Relaxed structures from a DFT study of CH3C(O)N adsorbed on Ni(111)

They can include metastable forms and reference structures, such as a clean host or a free molecule. Learned potentials proposed many of the starting structures, and made any amorphous part.

A slab (C2H3NNi64O, net moment 39.6 μB), relaxed in rev-vdW-DF2 with the first 32 atoms held:
71
Lattice="9.8909 0 0 -4.9455 8.5658 0 0 0 22.5" pbc="T T F"
Ni 0 0 6
Ni 2.473 0 6
Ni 4.946 0 6
Ni 7.418 0 6
Ni -1.236 2.141 6
Ni 1.236 2.141 6
Ni 3.709 2.141 6
Ni 6.182 2.141 6
Ni -2.473 4.283 6
Ni 0 4.283 6
Ni 2.473 4.283 6
Ni 4.946 4.283 6
Ni -3.709 6.424 6
Ni -1.236 6.424 6
Ni 1.236 6.424 6
Ni 3.709 6.424 6
Ni 0 1.428 8.019
Ni 2.473 1.428 8.019
Ni 4.946 1.428 8.019
Ni 7.418 1.428 8.019
Ni -1.236 3.569 8.019
Ni 1.236 3.569 8.019
Ni 3.709 3.569 8.019
Ni 6.182 3.569 8.019
Ni -2.473 5.71 8.019
Ni 0 5.71 8.019
Ni 2.473 5.71 8.019
Ni 4.946 5.71 8.019
Ni -3.709 7.852 8.019
Ni -1.236 7.852 8.019
Ni 1.236 7.852 8.019
Ni 3.709 7.852 8.019
Ni 1.244 0.7 10.025
Ni 3.711 0.7 10.025
Ni 6.185 0.712 10.025
Ni 8.66 0.712 10.025
Ni 0.003 2.853 10.021
Ni 2.477 2.855 10.027
Ni 4.95 2.853 10.021
Ni 7.421 2.861 10.02
Ni -1.232 5.003 10.024
Ni 6.183 5.004 10.026
Ni 0.006 7.126 10.03
Ni 2.477 7.131 10.032
Ni 4.948 7.126 10.029
Ni 1.257 4.98 10.069
Ni 3.694 4.978 10.069
Ni -2.468 7.164 10.074
Ni 1.173 2.134 11.996
Ni 3.779 2.137 12
Ni 6.205 2.138 12.013
Ni 8.637 2.14 12.013
Ni -2.47 4.286 12.026
Ni -0.029 4.287 12.013
Ni 4.979 4.286 12.015
Ni -3.704 6.425 12.037
Ni -1.233 6.425 12.036
Ni 1.242 6.419 12.033
Ni 3.712 6.417 12.032
Ni 0.045 8.533 12.015
Ni 4.909 8.534 12.016
Ni 2.477 8.559 12.028
Ni 2.476 4.28 12.232
Ni -2.47 8.557 12.209
N 2.489 1.576 13.236
O 2.435 3.677 14.152
C 2.394 2.412 14.308
H 1.388 1.146 15.699
C 2.252 1.826 15.678
H 3.144 1.224 15.909
H 2.131 2.619 16.424

A slab (C2H3NNi64O, net moment 39.6 μB), relaxed in rev-vdW-DF2 with the first 32 atoms held:
71
Lattice="9.8909 0 0 -4.9455 8.5658 0 0 0 22.5" pbc="T T F"
Ni 0 0 6
Ni 2.473 0 6
Ni 4.946 0 6
Ni 7.418 0 6
Ni -1.236 2.141 6
Ni 1.236 2.141 6
Ni 3.709 2.141 6
Ni 6.182 2.141 6
Ni -2.473 4.283 6
Ni 0 4.283 6
Ni 2.473 4.283 6
Ni 4.946 4.283 6
Ni -3.709 6.424 6
Ni -1.236 6.424 6
Ni 1.236 6.424 6
Ni 3.709 6.424 6
Ni 0 1.428 8.019
Ni 2.473 1.428 8.019
Ni 4.946 1.428 8.019
Ni 7.418 1.428 8.019
Ni -1.236 3.569 8.019
Ni 1.236 3.569 8.019
Ni 3.709 3.569 8.019
Ni 6.182 3.569 8.019
Ni -2.473 5.71 8.019
Ni 0 5.71 8.019
Ni 2.473 5.71 8.019
Ni 4.946 5.71 8.019
Ni -3.709 7.852 8.019
Ni -1.236 7.852 8.019
Ni 1.236 7.852 8.019
Ni 3.709 7.852 8.019
Ni 1.229 0.714 10.025
Ni 3.714 0.711 10.021
Ni 6.194 0.707 10.025
Ni 4.956 2.85 10.021
Ni 7.431 2.85 10.025
Ni -0.003 2.86 10.029
Ni 2.477 2.851 10.025
Ni 1.238 4.997 10.033
Ni 3.715 4.996 10.026
Ni 6.187 4.995 10.022
Ni -2.466 7.134 10.028
Ni 2.467 7.139 10.03
Ni 4.942 7.145 10.025
Ni 8.682 0.698 10.075
Ni -1.235 5.017 10.068
Ni -0.017 7.127 10.068
Ni 4.973 0.019 12.012
Ni 2.509 0.059 11.998
Ni -1.231 2.137 12.036
Ni 6.19 2.138 12.028
Ni 1.234 2.188 12.014
Ni 3.724 2.156 12.013
Ni 0.004 4.284 12.033
Ni 2.476 4.282 12.03
Ni 4.941 4.264 12.013
Ni 7.415 4.251 12.014
Ni 1.238 6.422 12.033
Ni 3.669 6.404 12.014
Ni 6.152 6.366 12.002
Ni 2.48 8.565 12.036
Ni -0.001 0.002 12.211
Ni -1.229 6.421 12.235
N -3.567 7.77 13.235
O -1.741 6.736 14.157
C -2.827 7.386 14.313
C -3.304 7.735 15.687
H 1.534 0.261 15.771
H 5.59 7.299 15.849
H -2.604 7.365 16.443

A slab (C2H3NNi64O, net moment 39.6 μB), relaxed in rev-vdW-DF2 with the first 32 atoms held:
71
Lattice="9.8909 0 0 -4.9455 8.5658 0 0 0 22.5" pbc="T T F"
Ni 0 0 6
Ni 2.473 0 6
Ni 4.946 0 6
Ni 7.418 0 6
Ni -1.236 2.141 6
Ni 1.236 2.141 6
Ni 3.709 2.141 6
Ni 6.182 2.141 6
Ni -2.473 4.283 6
Ni 0 4.283 6
Ni 2.473 4.283 6
Ni 4.946 4.283 6
Ni -3.709 6.424 6
Ni -1.236 6.424 6
Ni 1.236 6.424 6
Ni 3.709 6.424 6
Ni 0 1.428 8.019
Ni 2.473 1.428 8.019
Ni 4.946 1.428 8.019
Ni 7.418 1.428 8.019
Ni -1.236 3.569 8.019
Ni 1.236 3.569 8.019
Ni 3.709 3.569 8.019
Ni 6.182 3.569 8.019
Ni -2.473 5.71 8.019
Ni 0 5.71 8.019
Ni 2.473 5.71 8.019
Ni 4.946 5.71 8.019
Ni -3.709 7.852 8.019
Ni -1.236 7.852 8.019
Ni 1.236 7.852 8.019
Ni 3.709 7.852 8.019
Ni 1.24 0.712 10.025
Ni 3.717 0.714 10.032
Ni 8.659 0.712 10.021
Ni 0.013 2.861 10.025
Ni 2.487 2.856 10.03
Ni 7.42 2.852 10.027
Ni -1.22 4.997 10.025
Ni 3.705 4.99 10.024
Ni 6.185 4.995 10.021
Ni -2.468 7.134 10.025
Ni 0.011 7.142 10.029
Ni 2.467 7.133 10.026
Ni 4.942 7.133 10.021
Ni 6.19 0.736 10.069
Ni 4.971 2.846 10.069
Ni 1.217 4.98 10.074
Ni 2.481 0 12.028
Ni 4.953 0.001 12.032
Ni -1.198 2.084 12
Ni 1.287 2.119 12.015
Ni 3.717 2.139 12.033
Ni -2.498 4.342 11.996
Ni 2.474 4.28 12.036
Ni 4.927 4.306 12.013
Ni -3.716 6.44 12.013
Ni 1.238 6.42 12.037
Ni 3.708 6.421 12.026
Ni -1.228 6.472 12.016
Ni -4.931 8.548 12.013
Ni 2.487 8.535 12.015
Ni 6.186 2.14 12.232
Ni 0.009 4.285 12.209
N -1.357 3.481 13.236
O 6.689 2.477 14.153
C 7.763 3.146 14.308
C -1.694 3.566 15.677
H -1.559 4.657 15.7
H -0.716 3.115 15.903
H 7.459 3.259 16.425

A slab (C2H3NNi64O, net moment 39.6 μB), relaxed in rev-vdW-DF2 with the first 32 atoms held:
71
Lattice="9.8909 0 0 -4.9455 8.5658 0 0 0 22.5" pbc="T T F"
Ni 0 0 6
Ni 2.473 0 6
Ni 4.946 0 6
Ni 7.418 0 6
Ni -1.236 2.141 6
Ni 1.236 2.141 6
Ni 3.709 2.141 6
Ni 6.182 2.141 6
Ni -2.473 4.283 6
Ni 0 4.283 6
Ni 2.473 4.283 6
Ni 4.946 4.283 6
Ni -3.709 6.424 6
Ni -1.236 6.424 6
Ni 1.236 6.424 6
Ni 3.709 6.424 6
Ni 0 1.428 8.019
Ni 2.473 1.428 8.019
Ni 4.946 1.428 8.019
Ni 7.418 1.428 8.019
Ni -1.236 3.569 8.019
Ni 1.236 3.569 8.019
Ni 3.709 3.569 8.019
Ni 6.182 3.569 8.019
Ni -2.473 5.71 8.019
Ni 0 5.71 8.019
Ni 2.473 5.71 8.019
Ni 4.946 5.71 8.019
Ni -3.709 7.852 8.019
Ni -1.236 7.852 8.019
Ni 1.236 7.852 8.019
Ni 3.709 7.852 8.019
Ni 1.239 0.712 10.022
Ni 3.713 0.714 10.027
Ni 6.186 0.711 10.021
Ni 8.658 0.719 10.021
Ni 0.004 2.862 10.024
Ni 7.42 2.862 10.026
Ni 1.243 4.984 10.03
Ni 3.713 4.989 10.032
Ni 6.184 4.985 10.029
Ni -2.465 7.124 10.025
Ni 0.001 7.124 10.026
Ni 2.476 7.136 10.025
Ni 4.951 7.136 10.025
Ni 2.494 2.838 10.069
Ni 4.931 2.837 10.069
Ni -1.232 5.022 10.074
Ni -1.234 2.144 12.026
Ni 1.207 2.146 12.012
Ni 6.215 2.144 12.016
Ni -2.468 4.283 12.037
Ni 0.003 4.283 12.035
Ni 2.478 4.277 12.033
Ni 4.948 4.275 12.032
Ni 1.281 6.392 12.015
Ni 3.713 6.417 12.028
Ni 6.144 6.393 12.016
Ni -2.537 8.557 11.996
Ni 0.069 8.562 12.001
Ni 2.496 8.562 12.013
Ni 4.928 8.564 12.013
Ni 3.713 2.138 12.231
Ni -1.234 6.415 12.208
N -1.218 7.999 13.235
O 3.659 1.534 14.152
C 3.604 0.269 14.305
H -2.438 7.618 15.666
C -1.538 8.25 15.667
H -0.686 7.598 15.913
H 3.311 0.477 16.416

A slab (C2H3NNi64O, net moment 39.7 μB), relaxed in rev-vdW-DF2 with the first 32 atoms held:
71
Lattice="9.8909 0 0 -4.9455 8.5658 0 0 0 22.5" pbc="T T F"
Ni 0 0 6
Ni 2.473 0 6
Ni 4.946 0 6
Ni 7.418 0 6
Ni -1.236 2.141 6
Ni 1.236 2.141 6
Ni 3.709 2.141 6
Ni 6.182 2.141 6
Ni -2.473 4.283 6
Ni 0 4.283 6
Ni 2.473 4.283 6
Ni 4.946 4.283 6
Ni -3.709 6.424 6
Ni -1.236 6.424 6
Ni 1.236 6.424 6
Ni 3.709 6.424 6
Ni 0 1.428 8.019
Ni 2.473 1.428 8.019
Ni 4.946 1.428 8.019
Ni 7.418 1.428 8.019
Ni -1.236 3.569 8.019
Ni 1.236 3.569 8.019
Ni 3.709 3.569 8.019
Ni 6.182 3.569 8.019
Ni -2.473 5.71 8.019
Ni 0 5.71 8.019
Ni 2.473 5.71 8.019
Ni 4.946 5.71 8.019
Ni -3.709 7.852 8.019
Ni -1.236 7.852 8.019
Ni 1.236 7.852 8.019
Ni 3.709 7.852 8.019
Ni 1.235 0.719 10.03
Ni 3.711 0.709 10.025
Ni 6.191 0.708 10.022
Ni 8.666 0.708 10.022
Ni 7.42 2.848 10.014
Ni 2.473 2.855 10.033
Ni 4.95 2.856 10.025
Ni -1.232 4.995 10.002
Ni 3.704 4.995 10.03
Ni 0.007 7.14 10.014
Ni 2.484 7.131 10.022
Ni 0.001 2.876 10.063
Ni 1.219 4.986 10.063
Ni 6.184 5.004 10.05
Ni -2.478 7.133 10.051
Ni 4.974 7.121 10.078
Ni 0.004 0.006 12.031
Ni 2.474 0.032 12.014
Ni 4.956 0.015 12.013
Ni 3.709 2.142 12.032
Ni 6.174 2.125 12.013
Ni 8.655 2.096 12.014
Ni 1.237 2.153 12.037
Ni 7.404 4.222 11.999
Ni 2.463 4.276 12.037
Ni 4.918 4.266 12.013
Ni 1.276 6.447 12.014
Ni 3.706 6.418 12.03
Ni -1.193 6.468 12.002
Ni 2.479 8.562 12.023
Ni -0.002 4.283 12.242
Ni 6.169 6.432 12.23
N -1.396 5.093 13.257
O -3.233 6.127 14.154
C -2.149 5.478 14.324
C -1.688 5.13 15.704
H -1.602 4.037 15.796
H -0.683 5.547 15.871
H -2.388 5.516 16.452
